Relaxed structures: P6/mmm AlB2(10-12) on Fm-3m TiC(100)

2 cells of AlB2(10-12) on 4 of TiC(100), with [10-1-1] along [011]; the film is strained by +2.4% and +0.0% in the plane and +0.0% along its normal. The learned potential PET-MAD placed the film on the substrate, for up to three pairs of terminations. DFT then relaxed up to 6 Å on each side of the interface, with the rest of the substrate held and the rest of the film rigid, and the same atoms of each slab alone.

The interface (16 Al, 32 B, 24 C and 24 Ti atoms), relaxed in r2SCAN+rVV10:
96
Lattice="6.1178 0 0 0 6.1178 0 0 0 35.84" pbc="T T F"
C 3.058 0 6.597
C 6.117 0 6.597
C 3.058 3.059 6.597
C 6.117 3.059 6.597
Ti 1.528 1.53 6.698
Ti 4.587 1.53 6.698
Ti 1.528 4.589 6.698
Ti 4.587 4.589 6.698
Ti 3.058 0.002 8.787
Ti 6.117 0.002 8.787
C 1.528 1.529 8.77
C 4.587 1.529 8.77
Ti 3.058 3.061 8.787
Ti 6.117 3.061 8.787
C 1.528 4.588 8.77
C 4.587 4.588 8.77
Ti 1.528 1.532 10.931
Ti 4.587 1.532 10.931
C 0 3.058 10.924
C 3.059 3.058 10.924
Ti 1.528 4.591 10.931
Ti 4.587 4.591 10.931
C 0 6.117 10.924
C 3.059 6.117 10.924
Ti 0.003 0.001 13.077
Ti 3.061 0.001 13.08
C 1.528 1.53 13.088
C 4.589 1.53 13.103
Ti 0.003 3.059 13.077
Ti 3.061 3.059 13.08
C 1.528 4.589 13.088
C 4.589 4.589 13.103
Ti 1.534 1.53 15.209
Ti 4.581 1.53 15.22
Ti 1.534 4.589 15.209
Ti 4.581 4.589 15.22
C 3.074 0 15.254
C 6.115 0 15.272
C 3.074 3.059 15.254
C 6.115 3.059 15.272
Ti 0.027 0 17.312
Ti 3.074 0 17.323
Ti 0.027 3.059 17.312
Ti 3.074 3.059 17.323
C 1.527 1.53 17.363
C 1.527 4.589 17.363
C 4.592 1.53 17.561
C 4.592 4.589 17.561
B 4.007 1.53 19.086
B 4.007 4.589 19.086
Al 1.591 1.53 19.297
Al 1.591 4.589 19.297
B 3.39 0.001 19.792
B 3.39 3.059 19.792
Al 5.616 0.001 20.303
Al 5.616 3.06 20.303
B 2.072 0.001 20.969
B 2.072 3.059 20.969
B 1.34 1.53 21.452
B 1.34 4.589 21.452
Al 3.638 1.53 21.789
Al 3.638 4.589 21.789
B 5.93 1.53 22.246
B 5.93 4.589 22.246
B 5.224 0.001 22.713
B 5.224 3.06 22.713
Al 1.445 0.001 23.203
Al 1.445 3.059 23.203
B 3.766 0.001 23.642
B 3.766 3.059 23.642
B 3.05 1.53 24.115
B 3.05 4.589 24.115
Al 5.376 1.534 24.579
Al 5.376 4.593 24.579
B 1.595 1.529 25.029
B 1.595 4.588 25.029
B 0.875 0 25.502
B 0.875 3.059 25.502
Al 3.202 0.003 25.967
Al 3.202 3.062 25.967
B 5.502 3.058 26.36
B 5.502 6.117 26.36
B 4.776 1.529 26.796
B 4.776 4.588 26.796
Al 1.118 1.532 27.321
Al 1.118 4.591 27.321
B 3.364 1.528 27.798
B 3.364 4.586 27.798
B 2.693 0 28.29
B 2.693 3.059 28.29
Al 5.019 0.004 28.693
Al 5.019 3.063 28.693
B 1.129 0.001 29.153
B 1.129 3.06 29.153
B 0.382 1.531 29.391
B 0.382 4.59 29.391

The strained slab of P6/mmm AlB2(10-12) alone (16 Al and 32 B atoms), relaxed in r2SCAN+rVV10:
48
Lattice="6.1178 0 0 0 6.1178 0 0 0 24" pbc="T T F"
Al 5.468 3.059 6.675
Al 5.47 6.117 6.685
Al 1.727 1.516 7.016
Al 1.727 4.601 7.016
B 4.011 1.528 7.139
B 4.01 4.588 7.139
B 3.448 0 7.706
B 3.444 3.058 7.7
B 2.08 3.058 8.77
B 2.086 6.117 8.779
B 1.335 1.529 9.197
B 1.334 4.588 9.197
Al 3.774 1.527 9.493
Al 3.773 4.589 9.493
B 5.964 1.529 10.092
B 5.964 4.588 10.092
B 5.239 -0.001 10.535
B 5.239 3.058 10.533
Al 1.408 3.058 10.911
Al 1.409 6.117 10.912
B 3.76 3.057 11.446
B 3.761 6.116 11.448
B 3.027 1.527 11.874
B 3.027 4.586 11.874
Al 5.353 1.531 12.338
Al 5.353 4.59 12.338
B 1.572 1.527 12.789
B 1.572 4.586 12.789
B 0.852 3.056 13.262
B 0.852 6.115 13.262
Al 3.179 0.001 13.726
Al 3.179 3.06 13.726
B 5.479 3.055 14.12
B 5.479 6.114 14.12
B 4.753 1.526 14.555
B 4.753 4.585 14.555
Al 1.095 1.53 15.081
Al 1.095 4.588 15.081
B 3.341 1.525 15.557
B 3.341 4.584 15.557
B 2.67 3.057 16.05
B 2.67 6.116 16.05
Al 4.997 0.002 16.453
Al 4.997 3.061 16.453
B 1.106 3.057 16.913
B 1.106 6.116 16.913
B 0.359 1.528 17.15
B 0.359 4.587 17.15

The interface (16 Al, 32 B, 24 C and 24 Ti atoms), relaxed in r2SCAN+rVV10:
96
Lattice="6.1178 0 0 0 6.1178 0 0 0 35.84" pbc="T T F"
C 3.058 0 6.617
C 6.117 0 6.617
C 3.058 3.059 6.617
C 6.117 3.059 6.617
Ti 1.528 1.53 6.718
Ti 4.587 1.53 6.718
Ti 1.528 4.589 6.718
Ti 4.587 4.589 6.718
Ti 3.058 0.002 8.807
Ti 6.117 0.002 8.807
C 1.528 1.529 8.791
C 4.587 1.529 8.791
Ti 3.058 3.061 8.807
Ti 6.117 3.061 8.807
C 1.528 4.588 8.791
C 4.587 4.588 8.791
C 0 3.058 10.944
C 3.059 3.058 10.944
C 0 6.117 10.944
C 3.059 6.117 10.944
Ti 1.528 1.532 10.952
Ti 4.587 1.532 10.952
Ti 1.528 4.591 10.952
Ti 4.587 4.591 10.952
Ti 3.055 0.001 13.096
Ti 6.115 0.001 13.098
C 1.528 1.53 13.123
C 4.59 1.53 13.112
Ti 3.055 3.059 13.096
Ti 6.115 3.059 13.098
C 1.528 4.589 13.123
C 4.59 4.589 13.112
Ti 1.539 1.53 15.242
Ti 4.573 1.53 15.232
Ti 1.539 4.589 15.242
Ti 4.573 4.589 15.232
C 3.047 0.001 15.264
C 6.114 0 15.299
C 3.047 3.059 15.264
C 6.114 3.059 15.299
Ti 6.094 0.001 17.32
Ti 6.094 3.059 17.32
Ti 3.03 0 17.366
C 4.595 1.53 17.418
Ti 3.03 3.059 17.366
C 4.595 4.589 17.418
C 1.502 1.53 17.538
C 1.502 4.589 17.538
B 1.953 1.53 19.151
B 1.953 4.588 19.151
Al 4.34 1.53 19.378
Al 4.34 4.589 19.378
B 2.851 0 19.599
B 2.851 3.059 19.6
B 0.288 1.53 20.178
B 0.288 4.589 20.178
B 5.662 0.001 20.545
B 5.662 3.059 20.545
Al 1.637 0.001 21.222
B 3.937 0.001 21.197
Al 1.637 3.06 21.222
B 3.936 3.06 21.197
B 3.479 1.53 22.053
B 3.479 4.589 22.053
Al 5.636 1.53 22.385
Al 5.636 4.589 22.385
B 1.971 1.531 22.925
B 1.971 4.589 22.925
B 1.236 0.001 23.393
B 1.236 3.059 23.393
Al 3.564 0.004 23.823
Al 3.564 3.062 23.823
B 5.894 3.058 24.283
B 5.894 6.116 24.283
B 5.181 1.528 24.751
B 5.181 4.587 24.751
Al 1.39 1.532 25.202
Al 1.39 4.591 25.202
B 3.697 1.527 25.633
B 3.697 4.586 25.633
B 2.974 3.057 26.067
B 2.974 6.116 26.067
Al 5.338 0.002 26.544
Al 5.338 3.061 26.544
B 1.547 3.056 27.029
B 1.547 6.115 27.029
B 0.869 1.529 27.525
B 0.869 4.588 27.525
Al 3.203 1.528 28.065
Al 3.203 4.587 28.065
B 5.446 1.526 28.412
B 5.446 4.585 28.412
B 4.702 3.057 28.67
B 4.702 6.116 28.67
Al 0.822 0.004 29.303
Al 0.822 3.063 29.303

The strained slab of P6/mmm AlB2(10-12) alone (16 Al and 32 B atoms), relaxed in r2SCAN+rVV10:
48
Lattice="6.1178 0 0 0 6.1178 0 0 0 24" pbc="T T F"
B 2.557 0.003 6.831
B 2.557 3.062 6.832
B 1.8 1.532 7.152
B 1.8 4.591 7.152
Al 4.061 1.533 7.265
Al 4.061 4.592 7.266
B 0.212 1.532 7.993
B 0.211 4.591 7.993
B 5.612 0.002 8.48
B 5.612 3.061 8.48
Al 1.769 0.003 8.855
Al 1.769 3.061 8.856
B 4.164 0.002 9.447
B 4.163 3.061 9.447
B 3.428 1.531 9.88
B 3.428 4.59 9.88
Al 5.734 1.532 10.224
Al 5.734 4.59 10.224
B 1.955 1.531 10.763
B 1.954 4.59 10.763
B 1.223 0.001 11.214
B 1.223 3.06 11.214
Al 3.564 0.004 11.666
Al 3.564 3.063 11.666
B 5.894 3.058 12.127
B 5.894 6.117 12.127
B 5.181 1.529 12.595
B 5.181 4.588 12.595
Al 1.391 1.533 13.045
Al 1.391 4.592 13.045
B 3.698 1.528 13.477
B 3.698 4.587 13.477
B 2.974 3.057 13.91
B 2.974 6.116 13.91
Al 5.339 0.002 14.387
Al 5.339 3.061 14.387
B 1.547 3.057 14.872
B 1.547 6.116 14.872
B 0.87 1.529 15.368
B 0.87 4.588 15.368
Al 3.204 1.528 15.908
Al 3.204 4.587 15.908
B 5.447 1.527 16.255
B 5.447 4.586 16.255
B 4.703 3.057 16.514
B 4.703 6.116 16.514
Al 0.822 0.004 17.147
Al 0.822 3.063 17.147
